Relaxed point defects in Cu2SiSe2S (Cmc21)

Each is one defect in a periodic cell, named by the atoms that it adds and removes. Nearby atoms may have rearranged, and its site needn't be the most stable one. Unless it was free, the lattice is the bulk crystal's, which may come from another functional.

One interstitial Si atom (Cu24S12Se24Si13, charge +1, atomic moments summing to 0.7 μB), relaxed in r2SCAN:
73
Lattice="11.4252 0 0 0 0 12.4506 5.7126 -9.8623 6.2253" pbc="T T T"
S 5.711 -0.94 0.899
Si 11.429 -0.019 1.98
Cu 3.954 -4.411 2.998
Cu 7.504 -4.4 2.989
Cu 1.814 -1.073 3.105
Cu 9.624 -1.071 3.092
Si 11.432 -4.382 3.195
Si 5.719 -1.024 3.165
Se 9.547 -5.425 3.801
Se 13.318 -5.421 3.798
Se 3.867 -2.138 3.79
Se 7.57 -2.134 3.803
S 5.728 -5.495 3.865
S 11.427 -2.346 4.055
Si 5.709 -5.341 6.113
Cu 7.294 -8.78 6.208
Cu 15.542 -8.784 6.228
Cu 9.661 -5.432 6.186
Cu 13.178 -5.431 6.183
Cu 3.972 -2.095 6.168
Cu 7.449 -2.08 6.181
Si 11.421 -8.76 6.267
Si 11.421 -2.261 6.324
Se 9.519 -7.745 6.9
Se 13.322 -7.741 6.9
Se 3.829 -4.372 6.878
Se 7.586 -4.365 6.869
Se 1.859 -1.171 6.933
Se 9.564 -1.167 6.946
S 5.712 -7.333 6.994
S 11.425 -4.319 7.105
S 5.706 -0.965 7.09
Cu 7.394 -4.447 9.248
Si 5.715 -7.763 9.286
Cu 9.729 -7.69 9.273
Cu 13.139 -7.686 9.275
Cu 4.043 -4.441 9.255
Cu 1.728 -1.118 9.303
Cu 9.714 -1.109 9.318
Si 11.427 -4.381 9.362
Si 5.719 -1.032 9.366
Se 9.539 -5.406 10.006
Se 13.318 -5.399 10.006
Se 3.852 -2.128 9.981
Se 7.581 -2.135 9.98
Se 7.669 -8.662 10.146
S 11.43 -8.849 10.218
Se 15.186 -8.666 10.152
S 5.716 -5.668 10.161
S 11.428 -2.307 10.178
Cu 4.212 -2.24 12.306
Cu 7.209 -2.231 12.305
Si 5.705 -5.554 12.427
Cu 9.698 -5.458 12.376
Cu 13.127 -5.454 12.375
Si 11.423 -2.36 12.411
Si 11.417 -8.783 12.506
Cu 7.444 -8.745 12.497
Cu 15.379 -8.74 12.503
Se 1.923 -1.254 13.035
Se 9.495 -1.263 13.04
Se 3.835 -4.474 13.079
Se 7.572 -4.465 13.073
Se 9.552 -7.727 13.164
Se 13.279 -7.721 13.165
S 5.71 -7.569 13.343
S 11.415 -4.332 13.334
Cu 9.71 -7.716 15.538
Cu 13.169 -7.718 15.539
Si 5.72 -7.594 15.609
Se 7.575 -8.686 16.268
Se 15.29 -8.681 16.282
S 11.433 -8.858 16.442

Cu in place of one S atom (Cu25S11Se24Si12, charge +1), relaxed in r2SCAN:
72
Lattice="11.4252 0 0 0 0 12.4506 5.7126 -9.8623 6.2253" pbc="T T T"
Se 1.859 -1.178 0.767
Se 9.564 -1.198 0.759
S 5.693 -0.976 0.881
Cu 3.968 -4.401 2.984
Cu 7.515 -4.388 3.007
Cu 9.711 -1.055 3.143
Si 11.435 -4.315 3.163
Cu 1.777 -1.109 3.156
Si 5.722 -1.043 3.165
Se 9.57 -5.391 3.802
Se 13.303 -5.377 3.792
Se 3.872 -2.145 3.819
Se 7.594 -2.111 3.804
S 5.733 -5.483 3.862
S 11.429 -2.269 4.01
Cu 15.072 -8.954 6.039
Cu 7.712 -8.932 6.037
Si 5.709 -5.678 6.147
Cu 9.643 -5.385 6.189
Cu 13.18 -5.396 6.181
Cu 3.986 -2.181 6.196
Cu 7.412 -2.148 6.163
Si 11.404 -8.792 6.274
Si 11.424 -2.25 6.282
Se 9.546 -7.691 6.934
Se 13.267 -7.7 6.931
Se 3.877 -4.497 6.864
Se 7.525 -4.47 6.855
Se 1.883 -1.197 6.929
Cu 5.685 -7.803 6.984
Se 9.548 -1.215 6.962
S 11.426 -4.291 7.103
S 5.7 -0.98 7.111
Cu 4.054 -4.425 9.233
Cu 7.428 -4.407 9.225
Si 5.73 -7.693 9.299
Cu 9.667 -7.726 9.322
Cu 13.204 -7.72 9.318
Cu 1.743 -1.097 9.299
Cu 9.711 -1.098 9.341
Si 11.435 -4.339 9.385
Si 5.712 -1.039 9.393
Se 9.552 -5.395 10.001
Se 13.316 -5.393 9.999
Se 3.845 -2.128 10.016
Se 7.583 -2.115 10.019
Se 7.6 -8.718 10.116
Se 15.272 -8.672 10.123
S 11.431 -8.851 10.208
S 5.743 -5.62 10.18
S 11.436 -2.267 10.229
Si 5.713 -5.522 12.421
Cu 9.684 -5.403 12.373
Cu 13.123 -5.442 12.371
Cu 3.971 -2.146 12.398
Cu 7.423 -2.11 12.393
Si 11.422 -8.801 12.484
Cu 15.358 -8.793 12.504
Cu 7.477 -8.75 12.486
Si 11.427 -2.247 12.485
Se 9.567 -7.701 13.13
Se 13.281 -7.723 13.141
Se 3.829 -4.459 13.074
Se 7.574 -4.433 13.087
S 5.71 -7.57 13.312
S 11.424 -4.28 13.326
Cu 9.739 -7.666 15.496
Cu 13.128 -7.658 15.515
Si 5.714 -7.535 15.566
Se 7.58 -8.641 16.191
Se 15.277 -8.637 16.199
S 11.427 -8.844 16.446

Cu in place of one S atom (Cu25S11Se24Si12, charge -1), relaxed in r2SCAN:
72
Lattice="11.4252 0 0 0 0 12.4506 5.7126 -9.8623 6.2253" pbc="T T T"
Se 1.843 -1.134 0.747
Se 9.558 -1.189 0.759
S 5.698 -0.966 0.879
Cu 3.93 -4.39 2.955
Cu 7.52 -4.375 2.96
Cu 1.754 -1.122 3.141
Cu 9.702 -1.094 3.149
Si 11.436 -4.325 3.171
Si 5.719 -1.039 3.172
S 5.724 -5.462 3.779
Se 9.562 -5.379 3.81
Se 13.307 -5.376 3.819
Se 3.867 -2.134 3.802
Se 7.577 -2.121 3.804
S 11.431 -2.285 4.006
Cu 7.691 -8.85 6.035
Si 5.743 -5.751 6.042
Cu 15.104 -8.923 6.053
Cu 9.647 -5.364 6.213
Cu 13.235 -5.36 6.22
Cu 4.015 -2.2 6.183
Cu 7.4 -2.171 6.179
Si 11.414 -8.776 6.289
Si 11.43 -2.239 6.292
Se 7.515 -4.474 6.839
Se 13.283 -7.691 6.938
Se 3.947 -4.499 6.85
Se 1.888 -1.203 6.936
Se 9.55 -1.211 6.949
Cu 5.687 -7.72 7.034
Se 9.556 -7.687 6.951
S 11.441 -4.29 7.101
S 5.705 -0.971 7.108
Cu 4.072 -4.438 9.234
Cu 7.368 -4.449 9.224
Si 5.696 -7.824 9.265
Cu 13.22 -7.745 9.334
Cu 1.737 -1.124 9.309
Cu 9.712 -1.119 9.325
Cu 9.644 -7.734 9.354
Si 11.432 -4.35 9.382
Si 5.718 -1.032 9.386
Se 9.542 -5.389 10
Se 13.318 -5.399 9.991
Se 3.857 -2.129 10.006
Se 7.577 -2.132 10.004
S 11.427 -8.848 10.224
Se 7.596 -8.746 10.162
Se 15.245 -8.74 10.201
S 5.715 -5.691 10.184
S 11.435 -2.279 10.226
Si 5.709 -5.513 12.389
Cu 9.716 -5.417 12.375
Cu 13.126 -5.429 12.37
Cu 3.958 -2.105 12.394
Cu 7.418 -2.107 12.385
Cu 7.434 -8.752 12.507
Si 11.416 -8.785 12.505
Cu 15.382 -8.755 12.548
Si 11.426 -2.226 12.488
Se 3.833 -4.429 13.044
Se 7.577 -4.427 13.047
Se 9.559 -7.704 13.146
Se 13.27 -7.707 13.161
S 5.705 -7.539 13.321
S 11.431 -4.262 13.333
Cu 9.745 -7.655 15.515
Cu 13.132 -7.655 15.533
Si 5.723 -7.523 15.555
Se 7.584 -8.65 16.164
Se 15.29 -8.647 16.188
S 11.43 -8.84 16.456

Cu in place of one S atom (Cu25S11Se24Si12, charge -3), loosely relaxed in r2SCAN:
72
Lattice="11.4252 0 0 0 0 12.4506 5.7126 -9.8623 6.2253" pbc="T T T"
Se 1.742 -0.965 0.627
S 5.653 -0.867 0.923
Cu 3.922 -4.384 3.017
Cu 7.555 -4.398 3.011
Cu 1.705 -1.087 3.02
Si 5.688 -1.053 3.086
Cu 9.723 -1.115 3.083
Si 11.458 -4.38 3.185
S 5.732 -5.486 3.792
Se 9.588 -5.438 3.839
Se 3.818 -2.103 3.803
Se 7.562 -2.107 3.782
Se 13.317 -5.443 3.852
S 11.447 -2.32 3.98
Cu 15.568 -9.013 5.914
Si 5.982 -5.822 6.046
Cu 6.711 -8.066 6.13
Cu 7.397 -2.138 6.141
Cu 4.016 -2.212 6.174
Cu 9.691 -5.491 6.281
Cu 13.321 -5.507 6.273
Si 11.454 -2.314 6.281
Si 11.268 -8.348 6.505
Se 9.05 -7.735 6.929
Se 4.08 -4.551 6.854
Se 7.608 -4.404 6.866
Se 13.798 -7.769 6.969
Se 9.581 -1.279 6.955
Se 1.89 -1.239 6.952
S 11.513 -4.378 7.097
S 5.702 -0.98 7.067
Cu 4.713 -7.136 7.34
Cu 9.618 -7.78 9.242
Cu 4.064 -4.408 9.238
Cu 13.296 -7.83 9.291
Si 5.619 -7.646 9.316
Cu 7.402 -4.419 9.254
Cu 9.697 -1.197 9.341
Cu 1.748 -1.137 9.342
Si 11.46 -4.398 9.391
Si 5.699 -0.961 9.372
Se 9.564 -5.428 10.01
Se 13.343 -5.447 9.996
Se 3.867 -2.116 10.034
Se 7.543 -2.113 10.026
Se 7.512 -8.71 10.113
S 11.422 -8.842 10.159
S 11.439 -2.333 10.227
Se 15.292 -8.802 10.272
S 5.723 -5.58 10.303
Si 11.405 -8.807 12.448
Cu 9.713 -5.437 12.397
Cu 13.196 -5.442 12.38
Cu 7.327 -2.047 12.408
Cu 7.423 -8.783 12.47
Si 5.722 -5.438 12.474
Si 11.437 -2.261 12.51
Cu 3.889 -1.991 12.451
Cu 15.43 -8.798 12.601
Se 9.546 -7.736 13.133
Se 13.264 -7.739 13.125
Se 3.835 -4.364 13.104
Se 7.604 -4.381 13.095
Se 9.544 -1.258 13.151
S 5.73 -7.507 13.315
S 11.47 -4.318 13.352
Cu 9.673 -7.748 15.529
Cu 13.074 -7.705 15.504
Si 5.731 -7.559 15.541
Se 15.271 -8.685 16.071
Se 7.524 -8.684 16.289
S 11.399 -8.869 16.452

Cu in place of one S atom (Cu25S11Se24Si12, charge -2, atomic moments summing to 0.6 μB), loosely relaxed in r2SCAN:
72
Lattice="11.4252 0 0 0 0 12.4506 5.7126 -9.8623 6.2253" pbc="T T T"
Se 1.756 -0.934 0.629
S 5.666 -0.924 0.891
Cu 3.929 -4.378 3.016
Cu 7.561 -4.39 3.004
Cu 1.702 -1.074 3.019
Cu 9.719 -1.107 3.124
Si 5.687 -1.045 3.124
Si 11.462 -4.354 3.182
S 5.742 -5.477 3.784
Se 9.596 -5.423 3.824
Se 13.319 -5.426 3.844
Se 3.812 -2.1 3.793
Se 7.558 -2.106 3.786
S 11.454 -2.302 3.993
Cu 15.425 -9.001 5.975
Si 6.034 -5.833 6.013
Cu 6.747 -8.075 6.114
Cu 7.412 -2.155 6.148
Cu 9.723 -5.455 6.248
Cu 4.014 -2.225 6.168
Cu 13.314 -5.464 6.255
Si 11.461 -2.286 6.288
Si 11.374 -8.621 6.359
Se 9.327 -7.746 6.927
Se 4.089 -4.606 6.853
Se 7.634 -4.426 6.876
Se 1.906 -1.213 6.933
Se 13.549 -7.772 6.97
Se 9.577 -1.27 6.962
S 11.517 -4.343 7.104
S 5.709 -0.996 7.066
Cu 4.727 -7.11 7.311
Cu 4.054 -4.416 9.237
Cu 13.239 -7.803 9.342
Si 5.551 -7.656 9.316
Cu 9.597 -7.742 9.293
Cu 7.395 -4.439 9.264
Cu 9.706 -1.162 9.344
Cu 1.737 -1.12 9.318
Si 11.455 -4.377 9.393
Si 5.705 -1.007 9.364
Se 9.563 -5.409 10.023
Se 13.335 -5.433 10.003
Se 3.853 -2.118 10.016
Se 7.557 -2.125 10.018
Se 7.481 -8.686 10.065
S 11.385 -8.849 10.191
S 11.441 -2.312 10.233
Se 15.233 -8.792 10.278
S 5.706 -5.592 10.293
Cu 7.417 -8.77 12.422
Cu 9.744 -5.435 12.406
Cu 13.189 -5.444 12.388
Cu 7.36 -2.092 12.399
Cu 3.869 -2.019 12.426
Si 11.397 -8.805 12.477
Si 5.718 -5.451 12.469
Si 11.445 -2.229 12.511
Cu 15.403 -8.798 12.607
Se 9.532 -7.737 13.145
Se 3.834 -4.372 13.104
Se 7.611 -4.407 13.091
Se 13.257 -7.739 13.156
Se 9.538 -1.253 13.19
S 5.72 -7.523 13.309
S 11.483 -4.283 13.351
Cu 9.684 -7.734 15.534
Cu 13.097 -7.699 15.533
Si 5.747 -7.549 15.534
Se 15.289 -8.664 16.119
Se 7.536 -8.678 16.294
S 11.41 -8.877 16.46

Cu in place of one Se atom (Cu25S12Se23Si12, charge +1), relaxed in r2SCAN:
72
Lattice="11.4252 0 0 0 0 12.4506 5.7126 -9.8623 6.2253" pbc="T T T"
S 5.69 -1.005 0.88
Cu 3.95 -4.405 3.04
Cu 1.78 -1.368 2.993
Cu 7.444 -4.437 3.053
Si 5.746 -1.065 3.15
Cu 9.691 -1.114 3.065
Si 11.411 -4.352 3.158
Se 9.546 -5.427 3.809
Se 13.285 -5.409 3.795
Se 7.591 -2.15 3.795
Se 3.86 -2.097 3.828
S 5.684 -5.552 3.956
S 11.396 -2.295 3.973
Cu 7.271 -8.675 6.121
Cu 15.319 -8.737 6.138
Si 5.66 -5.511 6.231
Cu 9.647 -5.391 6.187
Cu 13.114 -5.42 6.174
Cu 4.021 -2.179 6.196
Cu 7.404 -2.152 6.17
Si 11.395 -8.839 6.261
Si 11.382 -2.237 6.262
Se 9.493 -7.743 6.934
Se 13.232 -7.727 6.9
Se 7.532 -4.452 6.901
Se 3.805 -4.446 6.912
Se 1.87 -1.21 6.854
Se 9.529 -1.155 6.895
S 5.573 -7.526 7.041
S 11.401 -4.277 7.11
S 5.702 -0.983 7.117
Cu 7.866 -8.767 8.618
Cu 10.105 -7.53 9.199
Cu 13.213 -7.702 9.281
Cu 4.059 -4.476 9.294
Cu 7.396 -4.425 9.278
Cu 1.751 -1.136 9.253
Cu 9.717 -1.137 9.274
Si 5.953 -7.8 9.365
Si 11.445 -4.328 9.391
Si 5.71 -1.062 9.394
Se 15.369 -8.698 9.991
Se 9.548 -5.379 10.015
Se 13.317 -5.404 10.021
Se 3.846 -2.158 10.012
Se 7.587 -2.126 10.017
S 11.512 -8.891 10.222
S 5.76 -5.671 10.209
S 11.434 -2.27 10.214
Cu 15.39 -8.724 12.36
Si 5.72 -5.508 12.444
Cu 9.698 -5.369 12.384
Cu 13.13 -5.427 12.401
Cu 3.984 -2.153 12.384
Cu 7.401 -2.154 12.387
Si 11.432 -8.81 12.5
Si 11.374 -2.212 12.494
Cu 7.476 -8.76 12.878
Se 9.56 -7.687 13.062
Se 13.284 -7.725 13.13
Se 3.84 -4.444 13.109
Se 7.576 -4.443 13.131
Se 9.517 -1.153 13.132
Se 1.858 -1.109 13.114
S 5.663 -7.55 13.322
S 11.426 -4.257 13.331
Cu 9.691 -7.7 15.465
Cu 13.121 -7.701 15.511
Si 5.67 -7.607 15.6
Se 7.557 -8.688 16.215
Se 15.239 -8.706 16.22
S 11.39 -8.862 16.435

Cu in place of one Se atom (Cu25S12Se23Si12, charge -1), loosely relaxed in r2SCAN:
72
Lattice="11.4252 0 0 0 0 12.4506 5.7126 -9.8623 6.2253" pbc="T T T"
Se 1.825 -1.109 0.843
S 5.69 -1.01 0.91
Cu 3.921 -4.463 3.045
Cu 7.482 -4.456 3.073
Cu 9.754 -1.102 3.065
Si 11.414 -4.351 3.174
Si 5.793 -1.123 3.197
Cu 1.904 -1.062 3.32
Se 9.562 -5.489 3.794
Se 13.27 -5.435 3.838
Se 7.668 -2.175 3.815
S 5.686 -5.557 3.917
Se 3.968 -2.217 3.867
S 11.478 -2.289 3.97
Cu 15.202 -8.734 6.025
Cu 7.294 -8.71 6.22
Si 5.598 -5.541 6.177
Cu 9.598 -5.419 6.189
Cu 13.121 -5.427 6.231
Cu 7.421 -2.182 6.199
Si 11.426 -2.217 6.245
Si 11.33 -8.823 6.33
Cu 3.949 -2.116 6.256
Se 1.822 -1.027 6.806
Se 13.201 -7.74 6.928
S 5.456 -7.542 6.887
Se 7.475 -4.498 6.916
Se 3.789 -4.415 6.943
Se 9.537 -1.172 6.887
Se 9.453 -7.728 7.033
S 11.373 -4.271 7.099
S 5.724 -0.979 7.135
Cu 7.911 -8.651 8.85
Cu 1.71 -1.098 9.211
Cu 13.369 -7.717 9.322
Si 5.982 -7.624 9.294
Cu 4.002 -4.408 9.331
Cu 7.376 -4.42 9.309
Cu 9.705 -1.179 9.257
Cu 10.027 -7.683 9.443
Si 11.414 -4.329 9.384
Si 5.69 -1.032 9.416
Se 15.472 -8.678 10.024
Se 9.539 -5.405 10.037
Se 13.287 -5.406 10.027
Se 3.809 -2.09 10.044
Se 7.558 -2.114 10.035
S 11.432 -2.277 10.214
S 11.664 -8.945 10.26
S 5.69 -5.546 10.32
Cu 8.151 -9.189 11.188
Cu 15.442 -8.723 12.428
Cu 9.671 -5.459 12.439
Cu 13.087 -5.406 12.412
Cu 7.412 -2.157 12.423
Cu 3.913 -2.065 12.432
Si 11.444 -8.802 12.495
Si 5.643 -5.463 12.52
Si 11.402 -2.181 12.533
Se 9.455 -7.845 12.947
Se 13.288 -7.708 13.138
Se 3.763 -4.381 13.144
Se 9.511 -1.135 13.137
Se 7.553 -4.441 13.155
S 5.71 -7.503 13.333
S 11.371 -4.262 13.36
Cu 9.586 -7.768 15.387
Cu 13.063 -7.702 15.517
Si 5.663 -7.609 15.549
Se 15.209 -8.724 16.126
Se 7.514 -8.695 16.275
S 11.337 -8.844 16.458

Cu in place of one Se atom (Cu25S12Se23Si12, charge -3), relaxed in r2SCAN:
72
Lattice="11.4252 0 0 0 0 12.4506 5.7126 -9.8623 6.2253" pbc="T T T"
S 5.779 -0.991 0.901
Se 1.934 -0.892 1.226
Cu 9.817 -1.144 3.01
Cu 7.416 -4.405 3.096
Cu 3.842 -4.275 3.112
Si 11.353 -4.522 3.236
Si 5.781 -1.015 3.177
Se 7.628 -2.103 3.791
S 5.617 -5.505 3.938
Se 9.44 -5.545 3.867
Se 13.288 -5.481 3.904
Se 3.834 -1.911 3.862
S 11.391 -2.458 3.987
Cu 6.727 -9.192 5.931
Cu 15.48 -8.887 6.094
Si 5.675 -5.538 6.189
Cu 9.588 -5.388 6.212
Si 11.379 -2.326 6.18
Cu 3.996 -2.168 6.218
Cu 7.369 -2.17 6.17
Si 11.474 -8.805 6.317
Cu 13.242 -5.506 6.287
Se 9.524 -1.171 6.732
Se 1.814 -1.168 6.796
Se 13.396 -7.826 6.932
Se 9.635 -7.685 6.907
S 5.614 -7.482 6.951
Se 3.868 -4.419 6.997
Se 7.51 -4.439 6.956
S 11.424 -4.371 7.039
S 5.695 -0.985 7.149
Cu 7.494 -8.151 8.139
Cu 9.478 -1.149 9.072
Cu 1.719 -1.234 9.183
Cu 9.721 -7.769 9.303
Cu 13.392 -7.697 9.345
Si 11.387 -4.298 9.299
Cu 4.083 -4.511 9.409
Cu 7.406 -4.48 9.369
Si 5.653 -1.078 9.437
Cu 8.019 -9.794 9.823
S 11.248 -2.274 9.807
Se 15.567 -8.728 9.954
Se 9.566 -5.455 10.047
Si 6.419 -8.019 10.137
Se 13.264 -5.371 10.062
Se 3.783 -2.145 10.119
Se 7.523 -2.148 10.059
S 11.537 -8.816 10.203
S 5.798 -5.742 10.38
Cu 7.191 -8.852 12.076
Cu 15.379 -8.692 12.315
Si 11.851 -2.315 12.439
Si 11.398 -8.805 12.502
Cu 9.695 -5.494 12.458
Si 5.701 -5.44 12.533
Cu 13.133 -5.409 12.482
Cu 7.585 -2.099 12.461
Cu 3.836 -1.925 12.548
Se 9.448 -7.846 13.064
Se 13.266 -7.749 13.14
Se 9.765 -1.274 13.077
Se 7.599 -4.425 13.183
Se 3.817 -4.334 13.168
S 5.658 -7.513 13.367
S 11.386 -4.442 13.559
Cu 9.612 -7.801 15.476
Cu 13.106 -7.728 15.525
Si 5.611 -7.61 15.58
Se 7.456 -8.773 16.191
Se 15.196 -8.76 16.172
S 11.375 -8.881 16.449

Cu in place of one Si atom (Cu25S12Se24Si11, charge -3), loosely relaxed in r2SCAN:
72
Lattice="11.4252 0 0 0 0 12.4506 5.7126 -9.8623 6.2253" pbc="T T T"
S 5.716 -0.987 0.893
Cu 3.991 -4.445 3.054
Cu 7.461 -4.439 3.056
Cu 1.76 -1.074 3.098
Cu 9.718 -1.077 3.085
Si 11.436 -4.331 3.181
Si 5.724 -1.081 3.187
Se 9.573 -5.417 3.826
Se 13.297 -5.416 3.828
Se 3.859 -2.163 3.803
Se 7.59 -2.159 3.799
S 5.721 -5.577 3.937
S 11.441 -2.276 3.959
Cu 7.409 -8.718 6.106
Cu 15.405 -8.721 6.104
Si 5.708 -5.626 6.23
Cu 9.663 -5.454 6.225
Cu 13.187 -5.447 6.228
Cu 3.99 -2.175 6.188
Cu 7.417 -2.168 6.177
Si 11.419 -8.786 6.286
Si 11.424 -2.25 6.251
Se 9.536 -7.767 6.928
Se 13.298 -7.759 6.93
Se 3.875 -4.463 6.918
Se 7.546 -4.462 6.906
Se 1.856 -1.169 6.895
Se 9.559 -1.183 6.901
S 5.697 -7.574 7
S 11.429 -4.298 7.104
S 5.707 -0.991 7.11
Cu 9.667 -7.805 9.341
Cu 13.221 -7.811 9.338
Cu 5.712 -7.51 9.25
Cu 3.969 -4.406 9.322
Cu 7.462 -4.415 9.309
Cu 1.737 -1.142 9.268
Cu 9.73 -1.136 9.273
Si 11.432 -4.36 9.398
Si 5.723 -1.034 9.388
Se 7.613 -8.706 10.014
Se 15.257 -8.722 10.034
Se 9.561 -5.444 10.004
Se 13.297 -5.448 10.01
Se 3.851 -2.087 10.041
Se 7.599 -2.091 10.023
S 11.434 -8.899 10.228
S 11.438 -2.291 10.202
S 5.713 -5.482 10.258
Cu 7.402 -8.721 12.332
Cu 15.416 -8.735 12.357
Si 5.709 -5.453 12.369
Cu 9.689 -5.434 12.394
Cu 13.136 -5.432 12.401
Cu 3.971 -2.138 12.43
Cu 7.445 -2.138 12.407
Si 11.417 -8.804 12.486
Si 11.426 -2.224 12.498
Se 9.55 -7.745 13.129
Se 13.283 -7.741 13.129
Se 3.831 -4.439 13.145
Se 7.581 -4.434 13.147
Se 9.566 -1.151 13.134
Se 1.856 -1.143 13.139
S 5.706 -7.53 13.274
S 11.418 -4.276 13.347
Cu 9.725 -7.696 15.499
Cu 13.149 -7.692 15.499
Si 5.721 -7.598 15.513
Se 7.581 -8.694 16.183
Se 15.282 -8.693 16.18
S 11.434 -8.848 16.436

Cu in place of one Si atom (Cu25S12Se24Si11, charge -2, atomic moments summing to 0.8 μB), relaxed in r2SCAN:
72
Lattice="11.4252 0 0 0 0 12.4506 5.7126 -9.8623 6.2253" pbc="T T T"
S 5.714 -0.99 0.88
Cu 3.986 -4.433 3.056
Cu 7.463 -4.431 3.061
Cu 1.765 -1.112 3.086
Cu 9.706 -1.101 3.085
Si 11.434 -4.341 3.176
Si 5.72 -1.07 3.163
Se 9.568 -5.417 3.822
Se 13.299 -5.416 3.822
Se 3.857 -2.146 3.809
Se 7.585 -2.143 3.8
S 5.719 -5.568 3.938
S 11.434 -2.292 3.968
Cu 7.417 -8.728 6.1
Cu 15.407 -8.726 6.107
Si 5.714 -5.598 6.221
Cu 9.672 -5.448 6.217
Cu 13.182 -5.449 6.22
Cu 3.992 -2.174 6.191
Cu 7.419 -2.162 6.179
Si 11.419 -8.791 6.283
Si 11.423 -2.251 6.261
Se 9.537 -7.761 6.927
Se 13.302 -7.759 6.932
Se 3.871 -4.463 6.916
Se 7.557 -4.457 6.907
Se 1.86 -1.174 6.898
Se 9.559 -1.183 6.904
S 5.707 -7.563 6.973
S 11.432 -4.301 7.109
S 5.709 -0.986 7.107
Cu 5.702 -7.478 9.235
Cu 9.605 -7.822 9.346
Cu 13.243 -7.82 9.343
Cu 3.979 -4.401 9.315
Cu 7.476 -4.404 9.306
Cu 1.733 -1.139 9.27
Cu 9.738 -1.137 9.274
Si 11.436 -4.369 9.395
Si 5.724 -1.034 9.388
Se 7.538 -8.747 10.033
Se 15.307 -8.746 10.044
Se 9.562 -5.446 10.01
Se 13.307 -5.447 10.015
Se 3.85 -2.088 10.033
Se 7.602 -2.085 10.024
S 11.42 -8.877 10.208
S 11.439 -2.303 10.203
S 5.725 -5.459 10.268
Cu 7.412 -8.721 12.355
Cu 15.404 -8.726 12.366
Si 5.713 -5.449 12.393
Cu 9.688 -5.432 12.396
Cu 13.144 -5.429 12.405
Cu 3.968 -2.14 12.414
Cu 7.447 -2.141 12.404
Si 11.418 -8.801 12.49
Si 11.423 -2.233 12.497
Se 9.549 -7.742 13.126
Se 13.288 -7.738 13.129
Se 3.833 -4.435 13.147
Se 1.856 -1.15 13.128
Se 9.565 -1.154 13.129
Se 7.587 -4.432 13.151
S 5.705 -7.531 13.285
S 11.42 -4.284 13.343
Cu 9.722 -7.694 15.5
Cu 13.152 -7.695 15.502
Si 5.719 -7.601 15.53
Se 7.583 -8.694 16.18
Se 15.28 -8.695 16.183
S 11.431 -8.846 16.437

Si in place of one S atom (Cu24S11Se24Si13, charge -2), relaxed in r2SCAN:
72
Lattice="11.4252 0 0 0 0 12.4506 5.7126 -9.8623 6.2253" pbc="T T T"
S 5.711 -0.945 0.878
Cu 7.448 -4.416 3.049
Cu 3.997 -4.413 3.059
Cu 1.728 -1.103 3.059
Cu 9.719 -1.09 3.056
Si 5.719 -1.028 3.139
Si 11.432 -4.349 3.171
Se 9.557 -5.404 3.822
Se 13.306 -5.399 3.829
Se 3.856 -2.104 3.783
Se 7.583 -2.106 3.772
S 5.719 -5.567 3.958
S 11.426 -2.292 3.971
Cu 7.473 -8.811 6.121
Cu 15.361 -8.795 6.119
Cu 7.4 -2.097 6.145
Cu 9.609 -5.427 6.232
Cu 13.21 -5.427 6.243
Cu 4.009 -2.101 6.158
Si 11.418 -8.718 6.302
Si 5.704 -5.616 6.302
Si 11.421 -2.256 6.259
Se 9.487 -7.753 6.902
Se 13.349 -7.752 6.904
Se 3.869 -4.363 6.888
Se 7.536 -4.357 6.882
Se 1.856 -1.176 6.894
Se 9.557 -1.188 6.902
Si 5.709 -7.746 6.977
S 11.414 -4.311 7.096
S 5.71 -0.943 7.098
Si 5.724 -7.643 9.246
Cu 9.645 -7.75 9.293
Cu 13.241 -7.748 9.295
Cu 4.029 -4.421 9.265
Cu 7.422 -4.415 9.259
Cu 1.743 -1.168 9.272
Cu 9.717 -1.167 9.278
Si 11.432 -4.36 9.375
Si 5.72 -1.012 9.389
Se 9.553 -5.417 10.008
Se 13.312 -5.413 10.01
Se 3.865 -2.114 10.023
Se 7.578 -2.11 10.018
Se 7.567 -8.715 10.105
Se 15.303 -8.712 10.113
S 11.436 -8.835 10.186
S 5.721 -5.594 10.228
S 11.435 -2.305 10.201
Cu 7.408 -8.727 12.449
Cu 9.684 -5.43 12.391
Cu 13.153 -5.427 12.394
Cu 4.03 -2.158 12.398
Cu 7.389 -2.146 12.389
Si 11.419 -8.777 12.472
Cu 15.424 -8.739 12.46
Si 5.709 -5.527 12.454
Si 11.423 -2.261 12.49
Se 9.552 -7.725 13.123
Se 13.287 -7.722 13.121
Se 3.851 -4.453 13.132
Se 7.566 -4.444 13.122
Se 1.885 -1.234 13.124
Se 9.538 -1.227 13.123
S 5.707 -7.548 13.349
S 11.422 -4.309 13.339
Cu 9.718 -7.685 15.503
Cu 13.15 -7.678 15.499
Si 5.716 -7.611 15.625
Se 7.598 -8.725 16.186
Se 15.257 -8.727 16.184
S 11.432 -8.833 16.442
